Relaxed structures from a DFT study of gaseous YH(vinyl)2; name: hydridodivinylyttrium

They can include metastable forms and fragments. An ion may have rearranged or come apart. Learned potentials proposed many of the starting structures.

The neutral form of YH(vinyl)2 (4 C, 7 H and 1 Y atoms, singlet), relaxed in ωB97X-D3(BJ):
12
pbc="F F F"
Y 0.026 0.57 0.787
H 1.327 2.073 0.506
C -1.508 1.12 -1.266
C -2.081 0.817 -0.096
H -0.415 1.318 -1.37
H -2 1.249 -2.229
H -3.161 0.683 -0.112
C 1.748 -1.375 0.432
C 0.881 -1.458 1.448
H 1.89 -0.444 -0.165
H 2.433 -2.146 0.083
H 0.858 -2.406 1.981

The cation of YH(vinyl)2 (4 C, 7 H and 1 Y atoms, charge +1, doublet), relaxed in ωB97X-D3(BJ):
12
pbc="F F F"
Y 0.497 1.325 0.992
H 1.788 2.234 -0.092
C -1.004 0.791 -0.87
C -1.199 -0.301 -0.029
H -0.089 0.896 -1.463
H -1.85 1.364 -1.229
H -2.203 -0.482 0.344
C 1.2 -0.923 0.315
C -0.164 -1.107 0.527
H 1.572 -0.396 -0.57
H 1.921 -1.569 0.799
H -0.469 -1.833 1.274

The anion of YH(vinyl)2 (4 C, 7 H and 1 Y atoms, charge -1, doublet), relaxed in ωB97X-D3(BJ):
12
pbc="F F F"
Y 0.023 0.779 1.108
H 1.421 1.967 0.167
C -1.437 1.096 -1.207
C -2.008 0.697 -0.063
H -0.368 1.38 -1.257
H -1.93 1.2 -2.178
H -3.071 0.454 -0.118
C 1.694 -1.3 0.414
C 0.762 -1.433 1.366
H 1.88 -0.332 -0.089
H 2.363 -2.083 0.045
H 0.671 -2.425 1.812

The neutral form of Y(vinyl)2 (4 C, 6 H and 1 Y atoms, doublet), relaxed in ωB97X-D3(BJ):
11
pbc="F F F"
Y 0.456 -0.1 0.918
C -0.905 2.193 0.972
C -1.098 1.301 -0.003
H -0.233 1.992 1.838
H -1.349 3.183 1.064
H -1.777 1.583 -0.805
C 0.562 -2.065 -0.835
C 1.694 -1.521 -0.37
H -0.441 -1.643 -0.609
H 0.468 -2.931 -1.489
H 2.623 -1.993 -0.681

The cation of Y(vinyl)2 (4 C, 6 H and 1 Y atoms, charge +1, singlet), relaxed in ωB97X-D3(BJ):
11
pbc="F F F"
Y -0.374 -0.56 1.153
C -0.524 1.917 0.659
C -1.46 1.096 0.177
H 0.396 1.552 1.186
H -0.475 2.999 0.579
H -2.293 1.519 -0.374
C 0.573 -1.84 -0.813
C 1.403 -1.187 0.003
H -0.543 -1.76 -0.741
H 0.824 -2.472 -1.661
H 2.472 -1.265 -0.167

The anion of Y(vinyl)2 (4 C, 6 H and 1 Y atoms, charge -1, singlet), relaxed in ωB97X-D3(BJ):
11
pbc="F F F"
Y 0.867 0.097 0.924
C -1.002 2.259 1.028
C -0.954 1.322 0.074
H -0.294 2.26 1.875
H -1.705 3.095 1.083
H -1.699 1.416 -0.721
C 0.537 -2.055 -0.931
C 1.692 -1.689 -0.355
H -0.398 -1.5 -0.757
H 0.399 -2.9 -1.613
H 2.559 -2.304 -0.608

The neutral form of YH(vinyl) (2 C, 4 H and 1 Y atoms, doublet), relaxed in ωB97X-D3(BJ):
7
pbc="F F F"
Y 1.506 -1.066 -0.171
H 1.113 -1.838 1.606
C -0.499 0.592 0.137
C -0.145 0.185 -1.088
H -1.26 1.329 0.388
H -0.055 0.162 1.062
H -0.66 0.635 -1.933

The cation of YH(vinyl) (2 C, 4 H and 1 Y atoms, charge +1, singlet), relaxed in ωB97X-D3(BJ):
7
pbc="F F F"
Y 1.542 -0.833 -0.242
H 2.423 0.659 0.553
C -0.703 0.093 0.347
C -0.458 -0.274 -0.914
H -1.64 0.448 0.769
H 0.09 0.137 1.137
H -1.254 -0.231 -1.65

The anion of YH(vinyl) (2 C, 4 H and 1 Y atoms, charge -1, singlet), relaxed in ωB97X-D3(BJ):
7
pbc="F F F"
Y 1.507 -1.481 -0.391
H 1.596 -1.84 1.635
C -0.69 0.689 0.178
C -0.087 0.194 -0.915
H -1.457 1.47 0.167
H -0.442 0.328 1.183
H -0.426 0.64 -1.858
